Relaxed structures: amorphous La95Hf5 oxynitride with 15% N

A learned potential made each cell by melting and quenching, and DFT then relaxed it at 0 K.

A cell of the glass, with its volume free (Hf2La39N9O49), relaxed in r2SCAN+rVV10:
99
Lattice="12.1546 0 0 0 12.1546 0 0 0 12.1546" pbc="T T T"
La 10.495 0.131 0.17
O 9.301 2.355 0.296
La 4.83 2.899 0.291
O 9.523 5.373 0.322
N 8.29 11.133 0.682
La 3.702 11.365 0.758
La 8.073 8.902 1.107
La 5.135 6.581 1.192
N 0.715 7.474 1.454
La 8.129 3.98 1.637
O 3.883 4.523 1.607
La 10.703 6.73 1.814
O 12.052 4.157 1.871
La 7.159 0.446 2.08
O 3.393 1.276 2.052
La 0.974 1.828 2.148
O 6.29 2.551 2.234
N 11.899 11.933 2.164
La 0.886 9.841 2.387
La 1.899 5.588 2.492
O 6.504 5.354 2.693
O 3.593 7.218 2.777
O 6.472 8.303 2.819
O 2.992 10.554 2.851
O 9.355 5.338 3.203
O 9.427 8.392 3.259
O 5.756 11.27 3.468
La 5.042 3.917 3.855
O 8.508 0.156 4.041
La 4.374 8.943 4
La 3.896 0.356 4.235
O 0.026 6.18 4.175
La 7.64 6.583 4.225
La 7.843 10.015 4.345
N 0.109 1.898 4.416
La 10.977 4.101 4.424
O 2.842 4.381 4.413
La 10.939 12.021 4.385
O 0.175 9.921 4.759
La 10.987 8.023 5.3
O 5.389 1.944 5.355
O 8.84 3.349 5.435
O 3.485 10.75 5.638
O 6.154 5.294 5.699
O 6.411 8.752 5.752
O 3.298 7.811 5.921
La 1.914 5.766 6.005
La 7.843 1.475 6.061
O 9.316 9.845 6.093
O 9.179 6.693 6.156
O 10.297 0.846 6.534
La 0.488 2.018 6.726
O 12.028 4.293 6.719
La 1.747 9.415 6.815
O 0.406 7.317 6.962
La 5.201 6.834 7.153
La 8.392 4.711 7.337
La 5.151 10.442 7.254
La 4.601 3.159 7.434
O 2.725 1.854 7.588
La 8.272 8.396 7.723
N 3.553 5.281 7.763
O 7.092 2.858 7.957
La 10.428 11.594 8.344
O 6.419 12.053 8.352
O 7.115 6.226 8.511
O 11.9 9.749 8.527
La 11.619 5.826 8.622
N 3.281 9.968 8.641
O 6.145 8.888 8.661
O 0.301 0.558 8.775
O 9.866 7.218 9.136
O 9.116 9.802 9.411
O 9.507 4.329 9.587
La 4.644 0.644 9.727
La 1.553 2.069 10.004
La 2.975 5.132 10.01
O 9.157 0.558 10.061
N 3.958 2.976 10.117
O 0.68 4.357 10.084
La 1.373 10.743 10.054
Hf 10.742 8.788 10.247
La 7.945 2.534 10.294
O 0.299 7.58 10.348
La 4.598 8.752 10.406
La 7.484 11.109 10.524
La 8.157 6.23 10.725
O 2.741 0.344 11.047
O 11.379 10.501 11.115
O 5.214 10.786 11.211
O 6.247 1.198 11.401
N 3.407 6.871 11.522
La 11.127 3.824 11.789
O 6.804 4.358 11.822
O 6.61 7.807 11.777
Hf 1.637 7.818 11.87
O 9.758 8.06 11.882
O 0.146 1.85 11.953
N 2.27 9.707 12.058

A cell of the glass, with its volume free (Hf2La38N8O49), relaxed in r2SCAN+rVV10:
97
Lattice="11.9624 0 0 0 11.9624 0 0 0 11.9624" pbc="T T T"
La 0.345 0.189 0.127
O 4.197 9.916 0.077
La 5.274 5.679 0.274
La 2.71 8.139 0.306
La 11.334 8.224 0.301
La 3.232 2.375 0.38
N 7.187 9.805 0.728
O 1.071 9.938 0.817
La 8.568 5.699 1.027
O 7.687 0.799 1.142
O 11.94 2.481 1.35
O 0.316 6.234 1.447
La 5.56 11.429 1.418
O 6.543 3.99 1.512
O 10.507 11.582 1.535
O 2.274 0.562 1.72
N 9.656 7.895 1.902
La 9.621 2.08 2.038
N 3.767 6.749 1.965
O 6.881 7.045 2.142
Hf 7.831 8.778 2.348
La 2.189 5.169 2.411
O 9.769 4.662 2.893
La 2.426 10.275 2.866
O 3.21 3.279 3.441
O 6.197 9.627 3.399
La 1.145 1.731 3.519
La 11.13 6.762 3.453
O 5.411 0.84 3.649
La 11.008 10.577 3.631
La 5.788 3.198 3.718
La 5.112 7.429 3.735
O 0.549 8.675 3.701
O 10.777 1.078 3.916
O 8.823 9.677 4.109
O 8.221 2.591 4.181
N 1.299 11.514 4.278
O 1.075 5.575 4.535
Hf 8.826 4.556 4.639
O 3.531 9.066 4.571
O 6.935 5.132 4.663
La 7.039 11.418 4.655
O 9.63 6.405 5.328
La 1.956 7.636 5.541
N 4.071 6.385 5.713
La 3.979 0.976 5.753
La 9.726 1.479 5.886
La 2.808 4.273 5.958
O 1.617 1.891 6.087
O 9.875 3.757 6.142
N 4.915 3.071 6.188
La 9.012 8.62 6.223
N 5.541 11.218 6.303
O 11.049 10.406 6.389
La 1.179 11.317 6.592
La 6.054 5.711 6.831
O 8.415 11.685 6.819
La 4.7 9.185 6.89
O 6.929 7.997 6.992
O 2.278 9.331 7.271
La 11.021 5.442 7.357
O 1.233 6.515 7.684
O 10.785 1.456 7.925
O 10.438 7.708 7.854
O 3.658 0.85 8.219
O 2.582 3.729 8.287
La 6.639 11.801 8.385
La 1.086 2.05 8.62
O 9.109 5.193 8.64
O 4.852 5.253 8.634
La 4.843 2.923 8.738
La 10.24 11.226 8.722
La 0.501 8.621 8.776
O 0.716 11.186 9.037
O 5.015 10.104 9.059
O 7.232 2.081 9.281
O 11.728 3.904 9.449
La 9.496 2.94 9.505
La 2.699 5.704 9.534
La 8.931 7.206 9.693
O 7.955 10.382 9.669
La 3.401 11.461 10.155
O 10.543 9.302 10.365
O 10.267 0.71 10.623
O 1.228 7.47 10.574
O 1.91 1.433 10.763
O 4.195 7.231 10.81
La 6.01 8.883 10.799
O 4.856 3.707 11.088
O 7.186 6.709 11.181
O 10.211 6.288 11.322
N 4.901 0.819 11.496
La 6.782 2.419 11.668
La 11.798 4.454 11.796
La 8.901 11.072 11.825
O 9.253 3.46 11.885
O 2.217 4.593 11.914

A cell of the glass, with its volume free (Hf2La39N9O49), relaxed in r2SCAN+rVV10:
99
Lattice="12.1321 0 0 0 12.1321 0 0 0 12.1321" pbc="T T T"
O 6.829 0.547 0.138
O 10.12 3.285 0.067
O 1.973 8.639 0.072
O 9.998 6.25 0.417
La 2.32 4.246 0.479
O 10.246 11.827 0.638
N 0.604 5.724 0.681
La 11.967 7.797 0.779
N 1.486 11.908 0.807
O 7.506 4.984 0.863
O 0.956 2.535 1.597
La 3.3 9.993 1.569
La 5.659 6.085 1.845
O 8.101 2.521 1.887
La 8.152 0.215 2.027
La 9.353 4.413 2.077
O 4.361 8.022 2.242
La 8.394 8.749 2.157
La 5.655 2.847 2.325
O 3.63 4.995 2.274
La 11.64 10.888 2.349
Hf 1.948 1.039 2.356
O 3.878 1.377 2.743
O 10.608 8.756 2.783
O 1.298 9.082 2.81
La 2.303 6.834 3.239
O 7.117 7.268 3.324
O 7.324 10.403 3.279
O 9.979 12.014 3.655
N 0.878 0.098 3.792
O 6.781 1.192 3.833
O 4.03 10.583 3.753
N 6.414 4.373 3.984
O 10.221 3.462 4.206
O 0.247 6.346 4.298
La 5.435 8.759 4.453
La 2.04 10.128 4.849
La 4.972 0.241 4.892
La 11.343 1.182 5.047
La 8.076 2.82 4.98
N 3.239 7.942 5.072
La 11.133 8.095 5.088
La 7.951 6.371 5.359
La 8.521 11.002 5.368
O 8.84 8.683 5.699
La 11.866 4.648 5.845
La 5.077 4.486 6.081
O 6.221 7.355 6.287
O 8.632 1.037 6.418
O 10.193 6.233 6.414
O 5.005 2.121 6.501
O 0.6 9.048 6.515
N 6.193 10.921 6.499
O 10.734 11.361 6.496
O 2.899 11.579 6.496
O 1.779 3.686 6.75
O 7.327 4.371 6.754
O 0.443 1.083 7.127
O 10.487 3.211 7.206
La 2.688 7.385 7.249
La 2.725 1.726 7.489
O 0.745 6.265 7.589
La 0.515 11.053 7.753
O 4.051 5.546 7.923
La 7.292 8.891 7.882
La 6.821 0.866 8.002
La 10.259 1.177 8.209
La 4.132 10.658 8.322
La 8.996 4.569 8.43
La 11.115 7.425 8.676
La 1.444 4.537 9.035
O 8.745 7.329 8.985
O 2.435 9.044 9.055
O 8.14 10.958 9.144
O 8.541 2.189 9.38
O 5.524 8.967 9.375
O 2.352 12.057 9.35
N 5.268 0.225 9.511
O 3.266 2.874 9.525
N 11.077 5.427 9.69
La 4.944 4.664 9.994
O 11.498 12.007 9.97
O 7.33 4.676 10.09
O 2.873 5.645 10.615
O 11.522 8.956 10.642
La 3.77 7.882 10.826
La 1.395 10.469 10.83
La 9.734 10.465 10.816
La 3.877 1.128 10.985
O 0.573 3.394 11.02
La 6.364 10.698 11.046
La 7.955 6.75 11.212
La 7.644 2.779 11.544
O 5.542 6.578 11.544
O 4.039 10.438 11.525
Hf 11.28 4.857 11.588
La 11.776 1.449 11.934
O 5.075 3.12 11.92
N 8.081 9.175 12.013

A cell of the glass, with its volume free (Hf2La39N9O49), relaxed in r2SCAN+rVV10:
99
Lattice="12.1718 0 0 0 12.1718 0 0 0 12.1718" pbc="T T T"
La 7.811 1.532 0.076
O 1.46 3.234 0.083
La 8.303 7.918 0.135
O 0.638 8.766 0.097
O 9.714 3.178 0.321
La 2.194 6.944 0.256
O 3.364 11.076 0.26
O 9.915 6.2 0.407
O 0.236 12.036 0.507
La 10.42 10.965 0.793
O 6.373 8.965 1.08
O 3.557 8.407 1.351
O 4.097 5.27 1.66
O 7.005 6.016 1.659
O 8.699 0.106 1.825
La 11.38 7.564 1.959
La 9.08 4.657 2.073
La 2.267 10.283 2.121
O 7.35 2.875 2.21
La 2.197 3.956 2.18
O 0.977 5.783 2.161
N 9.47 9.183 2.251
La 5.257 7.519 2.631
La 7.382 10.496 2.666
N 0.744 8.815 3.246
La 5.618 4.049 3.306
O 1.144 0.095 3.58
O 10.19 6.209 3.567
La 8.521 1.466 3.806
O 10.102 3.251 3.805
O 6.712 8.747 3.945
O 3.576 10.323 4.138
La 11.619 10.531 4.194
O 1.417 3.609 4.308
O 4.525 2.224 4.373
La 8.693 7.726 4.635
O 10.316 0.281 4.709
La 3.051 0.374 4.74
La 11.95 1.964 4.73
O 4.22 5.004 4.848
O 6.988 5.447 4.817
La 12.084 5.393 4.857
O 4.449 7.665 4.879
N 7.068 11.634 4.88
La 2.149 8.163 5.101
O 9.992 9.479 5.446
La 5.402 9.736 5.764
Hf 5.436 6.282 5.937
La 9.035 4.437 5.973
La 5.959 1.282 6.107
O 0.731 9.883 6.059
N 8.004 2.325 6.193
O 1.567 1.112 6.391
N 11.428 3.686 6.531
La 3.093 3.777 6.522
O 9.842 6.727 6.523
La 8.93 11.365 6.451
N 0.955 6.569 6.679
O 6.732 7.748 6.656
O 4.346 11.654 6.808
O 3.321 8.853 7.157
La 11.253 8.555 7.252
N 4.544 5.585 7.632
La 2.22 10.761 7.672
O 10.377 0.431 7.948
La 0.108 1.773 8.088
N 4.645 2.387 8.144
O 9.111 9.495 8.097
O 7.33 0.06 8.199
O 8.471 4.693 8.264
La 11.934 5.244 8.368
La 8.859 2.063 8.459
O 1.726 3.876 8.548
La 8.117 7.398 8.539
La 2.904 7.125 8.664
La 6.055 4.104 8.889
La 5.213 0.248 9.174
N 0.526 9.475 9.242
O 10.516 7.034 9.406
O 3.596 10.793 9.645
O 10.97 3.14 9.698
La 8.517 10.813 9.926
O 1.256 1.079 10.034
La 2.777 2.966 10.307
O 1.031 6.677 10.317
O 7.671 2.87 10.353
O 7.204 8.94 10.361
Hf 11.802 8.242 10.511
O 7.441 6.074 10.641
La 9.356 4.726 10.681
O 4.749 3.989 10.872
O 3.991 7.347 10.854
La 1.573 11.097 10.995
O 6.51 11.826 11.107
O 9.649 0.358 11.278
O 10.096 9.305 11.304
La 4.991 9.678 11.488
La 11.646 1.971 11.736
La 5.517 5.786 11.901

A cell of the glass, with its volume free (Hf2La38N8O49), relaxed in r2SCAN+rVV10:
97
Lattice="12.0811 0 0 0 12.0811 0 0 0 12.0811" pbc="T T T"
La 0.722 3.742 0.005
O 3.447 3.293 0.093
La 7.966 2.797 0.273
La 3.01 11.363 0.278
La 10.621 0.489 0.528
N 1.761 5.803 0.482
La 0.571 7.794 0.571
O 11.309 9.992 0.817
O 7.381 8 1.016
La 4.95 8.758 1.035
N 5.131 0.072 1.142
O 2.356 9.29 1.167
O 4.913 6.505 1.337
O 8.15 4.694 1.513
O 10.513 7.14 1.68
O 2.258 0.878 1.775
La 9.079 9.418 1.827
O 9.222 1.797 2.01
La 4.103 2.139 2.015
N 0.372 3.635 2.284
O 11.603 0.155 2.65
La 6.865 6.332 2.697
La 10.209 3.831 2.886
La 1.863 5.376 3.017
La 0.649 10.164 2.966
O 4.904 9.478 3.197
O 8.101 10.882 3.294
La 5.875 11.574 3.46
La 1.002 1.722 3.664
O 3.006 3.515 3.659
O 8.23 7.892 3.839
O 10.731 9.463 3.916
La 9.671 0.473 4.068
La 10.38 6.985 4.083
O 5.34 6.498 4.43
N 1.827 7.755 4.499
O 8.734 5.114 4.575
N 10.813 2.54 4.745
N 4.509 1.016 4.785
O 0.102 5.412 4.811
O 1.251 11.284 4.845
O 7.735 1.504 5.122
La 4.103 8.317 5.064
La 8.416 9.607 5.421
La 3.904 3.149 5.818
O 6.338 10.503 5.923
La 8.941 3.21 6.111
La 6.953 6.161 6.136
Hf 1.009 6.833 6.071
O 11.09 7.678 6.164
O 9.864 11.48 6.215
O 1.829 1.994 6.259
La 2.96 11.914 6.25
La 0.232 3.646 6.502
La 11.828 9.959 6.455
La 6.316 0.649 6.777
N 2.325 5.373 6.958
O 5.432 4.582 7.064
N 7.808 8.081 7.117
O 4.979 7.334 7.211
O 3.891 9.991 7.359
O 1.208 8.106 7.683
O 4.51 1.738 7.818
O 8.432 4.974 7.81
O 10.865 2.231 7.936
O 1.232 11.11 7.878
O 7.942 2.011 7.979
O 11.445 5.319 7.978
Hf 3.988 5.817 8.024
La 9.7 7.279 8.141
La 6.073 9.311 8.13
La 9.382 0.099 8.331
O 10.345 9.707 8.265
O 7.186 11.325 8.804
La 0.673 1.009 8.987
La 6.691 3.69 8.987
La 2.49 9.482 9.106
La 0.906 6.257 9.429
La 10.192 3.862 9.518
O 4.498 4.501 9.578
O 3.221 6.926 9.603
O 1.397 3.11 9.782
La 3.75 2.234 10.036
O 11.029 0.017 10.148
O 2.5 0.195 10.3
O 9.296 7.912 10.379
O 0.586 8.45 10.459
La 10.635 9.776 10.535
O 8.164 4.449 10.701
O 6.25 1.971 10.765
O 11.229 5.473 10.938
O 4.804 9.968 10.954
La 6.523 11.68 11.19
O 10.286 2.62 11.57
La 3.864 5.561 11.647
La 9.096 6.312 11.963
O 8.723 11.243 12.025

A cell of the glass, with its volume free (Hf2La39N9O49), relaxed in r2SCAN+rVV10:
99
Lattice="12.1119 0 0 0 12.1119 0 0 0 12.1119" pbc="T T T"
O 9.959 2.852 0.064
La 0.052 11.961 0.075
O 6.181 11.599 0.187
O 11.741 9.623 0.418
N 7.091 2.513 0.601
La 8.374 4.503 0.839
N 2.184 7.689 0.819
O 8.502 9.474 0.94
N 2.035 11.247 0.901
O 4.016 1.725 1.036
O 3.094 4.592 0.974
O 9.961 0.077 1.135
O 5.818 5.572 1.131
O 0.689 1.935 1.203
La 1.109 5.834 1.506
La 6.862 7.598 1.706
La 6.087 1.034 2.078
Hf 9.206 10.801 2.333
La 0.932 9.299 2.366
La 10.79 2.103 2.493
O 11.891 7.148 2.723
La 2.312 0.998 2.774
O 9.505 3.887 2.783
La 4.48 4.566 2.852
O 7.458 11.342 3.137
N 8.016 6.557 3.246
O 10.429 9.571 3.31
O 2.547 5.675 3.661
O 5.348 8.098 3.697
O 10.017 0.172 3.854
O 0.983 11.586 3.868
O 6.672 2.16 4.06
O 3.221 2.911 4.05
La 10.109 7.346 4.13
O 4.12 12.096 4.061
O 0.109 2.776 4.444
La 8.05 4.099 4.548
La 5.75 10.324 4.62
La 3.241 7.603 4.949
O 5.641 4.844 5.208
N 1.389 9.049 5.198
La 11.282 10.672 5.204
La 8.192 0.581 5.297
La 1.676 4.273 5.323
La 6.758 7.018 5.368
La 4.797 2.023 5.584
O 7.568 9.199 5.562
La 2.494 11.133 5.711
O 8.892 5.925 5.866
N 9.02 2.636 6.163
O 4.223 9.48 6.229
La 11.213 1.95 6.346
O 6.239 12.059 6.281
N 10.591 8.549 6.538
O 9.75 11.619 6.891
O 3.489 6.581 6.985
O 3.552 0.588 7.107
O 2.993 3.581 7.085
O 0.354 6.095 7.137
O 0.562 12.04 7.109
La 0.623 8.399 7.335
O 5.866 2.683 7.568
La 8.554 9.534 7.583
La 5.016 4.834 7.736
La 10.136 6.203 7.655
O 6.527 6.798 7.937
O 0.2 3.137 7.954
La 2.071 1.681 8.411
La 8.075 2.913 8.386
La 5.417 0.077 8.458
La 4.601 8.45 8.52
O 6.521 10.135 8.758
La 1.873 5.412 8.884
La 11.03 11.629 8.922
O 9.509 4.627 9.225
O 8.932 7.762 9.222
O 9.754 1.51 9.426
O 11.943 9.489 9.574
N 2.7 7.414 9.731
O 6.679 4.636 9.834
O 6.823 1.383 9.879
Hf 7.39 6.549 9.939
O 3.774 10.36 9.885
O 3.687 4.465 10.095
O 0.522 1.074 10.225
O 3.68 1.477 10.186
La 11.142 3.275 10.213
O 9.244 10.631 10.322
N 5.934 7.732 10.71
La 5.5 2.967 11.02
O 0.827 4.629 11.01
La 1.779 9.103 10.971
La 6.97 9.884 11.005
La 10.105 8.638 11.274
La 8.528 0.994 11.477
La 4.026 6.397 11.627
O 8.489 6.622 11.733
La 3.891 11.781 11.721
La 2.259 2.927 11.783
